Relaxed structures: I4/mcm TiSb2(112) on P63mc AlN(0001)A

2 cells of TiSb2(112) on 12 of AlN(0001)A, with [3-1-1] along [1-100]; the film is strained by −1.5% and −3.0% in the plane and +2.3% along its normal. The learned potential PET-MAD placed the film on the substrate, for up to three pairs of terminations. DFT then relaxed up to 6 Å on each side of the interface, with the rest of the substrate held and the rest of the film rigid, and the same atoms of each slab alone.

The interface (Al108N108Sb40Ti20), relaxed in r2SCAN+rVV10:
276
Lattice="0 10.7442 0 -9.3047 -5.3721 0 0 0 48" pbc="T T F"
Al -7.749 2.681 6.56
Al -1.546 2.681 6.56
Al -4.648 8.053 6.56
N -6.094 -1.859 7.406
N -7.751 1.018 7.403
N -1.548 1.018 7.403
N -9.195 3.513 7.406
N -6.311 3.517 7.405
N -2.992 3.513 7.406
N -0.107 3.517 7.405
N -4.649 6.39 7.403
N -3.209 8.889 7.405
N -4.652 0.893 7.643
N -7.754 6.265 7.643
N -1.551 6.265 7.643
Al -7.752 -0.898 7.806
Al -4.65 4.474 7.806
Al -1.548 9.846 7.806
Al -9.215 -3.635 8.162
Al -4.652 -0.798 8.161
Al -6.113 1.737 8.162
Al -3.188 1.736 8.162
Al -7.754 4.574 8.161
Al -1.551 4.574 8.161
Al -6.29 7.108 8.162
Al -3.012 7.109 8.162
Al -0.087 7.108 8.162
N -7.753 -0.894 9.822
N -1.55 -0.894 9.822
N -4.652 4.478 9.822
N -6.196 -3.574 10.026
N -4.652 -0.907 10.024
N -9.297 1.798 10.026
N -6.217 1.798 10.025
N -3.094 1.798 10.026
N -0.014 1.798 10.025
N -7.753 4.465 10.024
N -1.55 4.465 10.024
N -3.115 7.17 10.025
Al -7.757 -4.476 10.578
Al -9.292 -1.784 10.56
Al -6.215 -1.784 10.562
Al -3.089 -1.784 10.56
Al -7.756 0.883 10.561
Al -4.656 0.897 10.578
Al -1.553 0.883 10.561
Al -6.19 3.588 10.56
Al -3.113 3.588 10.562
Al -4.654 6.255 10.561
Al -1.554 6.269 10.578
Al -0.012 8.96 10.562
N -7.754 -4.477 12.455
N -6.203 -1.791 12.455
N -3.102 -1.791 12.455
N -7.754 0.895 12.455
N -4.652 0.895 12.455
N -1.551 0.895 12.455
N -6.203 3.581 12.455
N -3.102 3.581 12.455
N 0 3.581 12.455
N -4.652 6.267 12.455
N -1.551 6.267 12.455
N 0 8.954 12.455
Al -6.203 -3.581 13.044
Al -7.754 -0.895 13.044
Al -4.652 -0.895 13.044
Al -1.551 -0.895 13.044
Al -6.203 1.791 13.044
Al -3.102 1.791 13.044
Al 0 1.791 13.044
Al -7.754 4.477 13.044
Al -4.652 4.477 13.044
Al -1.551 4.477 13.044
Al -3.102 7.163 13.044
Al 0 7.163 13.044
N -6.203 -3.581 14.941
N -7.754 -0.895 14.941
N -4.652 -0.895 14.941
N -1.551 -0.895 14.941
N -6.203 1.791 14.941
N -3.102 1.791 14.941
N 0 1.791 14.941
N -7.754 4.477 14.941
N -4.652 4.477 14.941
N -1.551 4.477 14.941
N -3.102 7.163 14.941
N 0 7.163 14.941
Al -7.754 -4.477 15.53
Al -6.203 -1.791 15.53
Al -3.102 -1.791 15.53
Al -7.754 0.895 15.53
Al -4.652 0.895 15.53
Al -1.551 0.895 15.53
Al -6.203 3.581 15.53
Al -3.102 3.581 15.53
Al 0 3.581 15.53
Al -4.652 6.267 15.53
Al -1.551 6.267 15.53
Al 0 8.954 15.53
N -7.754 -4.477 17.427
N -6.203 -1.791 17.427
N -3.102 -1.791 17.427
N -7.754 0.895 17.427
N -4.652 0.895 17.427
N -1.551 0.895 17.427
N -6.203 3.581 17.427
N -3.102 3.581 17.427
N 0 3.581 17.427
N -4.652 6.267 17.427
N -1.551 6.267 17.427
N 0 8.954 17.427
Al -6.203 -3.581 18.015
Al -7.754 -0.895 18.015
Al -4.652 -0.895 18.015
Al -1.551 -0.895 18.015
Al -6.203 1.791 18.015
Al -3.102 1.791 18.015
Al 0 1.791 18.015
Al -7.754 4.477 18.015
Al -4.652 4.477 18.015
Al -1.551 4.477 18.015
Al -3.102 7.163 18.015
Al 0 7.163 18.015
N -6.203 -3.581 19.913
N -7.754 -0.895 19.913
N -4.652 -0.895 19.913
N -1.551 -0.895 19.913
N -6.203 1.791 19.913
N -3.102 1.791 19.913
N 0 1.791 19.913
N -7.754 4.477 19.913
N -4.652 4.477 19.913
N -1.551 4.477 19.913
N -3.102 7.163 19.913
N 0 7.163 19.913
Al -7.754 -4.477 20.501
Al -6.203 -1.791 20.501
Al -3.102 -1.791 20.501
Al -7.754 0.895 20.501
Al -4.652 0.895 20.501
Al -1.551 0.895 20.501
Al -6.203 3.581 20.501
Al -3.102 3.581 20.501
Al 0 3.581 20.501
Al -4.652 6.267 20.501
Al -1.551 6.267 20.501
Al 0 8.954 20.501
N -7.754 -4.477 22.399
N -6.203 -1.791 22.399
N -3.102 -1.791 22.399
N -7.754 0.895 22.399
N -4.652 0.895 22.399
N -1.551 0.895 22.399
N -6.203 3.581 22.399
N -3.102 3.581 22.399
N 0 3.581 22.399
N -4.652 6.267 22.399
N -1.551 6.267 22.399
N 0 8.954 22.399
Al -9.301 -3.573 22.995
Al -6.208 -3.577 22.985
Al -7.757 -0.893 23.012
Al -4.658 -0.892 22.985
Al -1.549 -0.894 22.98
Al -9.301 1.786 23.002
Al -6.208 1.784 22.995
Al -3.102 1.792 22.986
Al -7.754 4.477 22.987
Al -4.653 4.475 22.98
Al -1.545 4.476 23.002
Al -3.101 7.162 22.977
N -9.297 -3.573 24.889
N -6.218 -3.588 24.871
N -7.763 -0.888 24.897
N -4.652 -0.875 24.87
N -1.55 -0.887 24.879
N -6.204 1.785 24.888
N -3.093 1.804 24.892
N -7.758 4.467 24.893
N -4.657 4.475 24.879
N -1.556 4.489 24.906
N -3.112 7.171 24.874
N -0.011 7.165 24.905
Al -3.11 -1.778 25.43
Al -4.666 6.271 25.43
Al -7.76 -4.48 25.466
Al -6.218 -1.78 25.509
Al -4.65 0.907 25.465
Al -1.537 0.904 25.453
Al -6.201 3.569 25.455
Al -3.108 3.595 25.464
Al -1.568 6.281 25.475
Al -0.011 8.957 25.463
Al -9.288 -1.776 25.564
Al -7.755 0.878 25.563
N -6.052 -1.874 27.31
N -3.108 -1.784 27.338
N -4.659 6.274 27.338
N -4.616 0.926 27.379
N -1.533 0.928 27.363
N -7.769 1.064 27.396
N -0.15 3.518 27.4
N -6.219 3.558 27.365
N -3.118 3.587 27.399
N -7.759 6.229 27.381
N -1.606 6.306 27.399
N -0.008 8.974 27.399
Al -6.233 -3.537 27.894
Al -4.702 -0.884 27.893
Al -1.526 4.503 27.932
Al -0.003 7.136 27.931
Al -9.249 -3.527 27.994
Al -6.218 1.721 27.996
Al -3.085 1.802 28.003
Al -7.751 4.465 28.006
Al -3.156 7.197 28.036
Sb -1.577 -0.854 28.359
Sb -4.698 4.484 28.365
Sb -6.928 -3.017 30.515
Sb -5.481 -0.513 30.517
Sb -2.202 5.042 30.602
Sb -0.79 7.476 30.601
Ti -2.791 -1.286 30.739
Ti -7.392 1.538 30.713
Sb -2.651 1.534 30.745
Ti -0.351 2.996 30.705
Ti -4.917 5.782 30.733
Sb -7.301 4.263 30.754
Sb -8.56 -0.402 32.371
Sb -3.942 7.672 32.453
Sb -9.169 -3.824 33.103
Ti -4.041 -0.274 33.093
Sb -5.897 1.838 33.107
Ti -8.677 2.403 33.096
Ti -1.742 3.67 33.095
Sb -4.511 4.261 33.116
Ti -6.415 6.364 33.093
Sb -1.266 9.877 33.114
Sb -6.495 -1.593 33.877
Sb -1.83 6.457 33.914
Sb -2.846 1.669 34.833
Sb -7.496 4.361 34.834
Ti -7.624 -3.601 35.609
Sb -3.428 -1.729 35.602
Ti -5.314 0.385 35.61
Sb -8.081 0.957 35.602
Sb -0.205 3.882 35.611
Ti -2.972 4.457 35.609
Sb -4.857 6.568 35.611
Ti -0.662 8.443 35.61
Sb -0.763 0.47 36.364
Sb -5.415 3.156 36.364
Sb -6.448 -1.62 37.4
Sb -1.796 6.439 37.4
Ti -8.908 -2.925 38.134
Sb -3.797 0.582 38.101
Ti -6.545 1.165 38.132
Sb -2.381 3.041 38.11
Sb -8.449 3.269 38.101
Ti -4.256 5.133 38.134
Sb -7.034 5.727 38.11
Ti -1.893 9.223 38.132
Sb -8.986 -0.154 38.885
Sb -4.334 7.904 38.885
Sb -0.667 0.414 40.055
Sb -5.319 3.1 40.055
Ti -3.261 -0.841 40.5
Ti -7.913 1.845 40.5
Ti -0.871 3.291 40.504
Ti -5.523 5.977 40.504
Sb -7.492 -2.684 40.866
Sb -6.054 -0.177 40.867
Sb -2.84 5.374 40.866
Sb -1.401 7.881 40.867
Sb -2.929 1.723 41.465
Sb -7.582 4.409 41.465
